Relaxed surfaces of HfP4Si2 (R-3m)

Miller indices refer to the conventional cell with roughly a = 3.6 Å, c = 39.2 Å. A slab's termination, or an adsorbate's site, needn't be the most stable one. Unless it was free, the lattice is the bulk crystal's, which may come from another functional.

A (0001) slab (HfP4Si2), relaxed in r2SCAN:
7
Lattice="3.601 0 0 -1.8005 3.1185 0 0 0 24.4341" pbc="T T F"
P 0 0 7.506
Si 0 2.079 8.464
P 0 2.079 10.694
Hf 0 0 12.217
P 1.8 1.04 13.74
Si 1.8 1.04 15.97
P 0 0 16.928
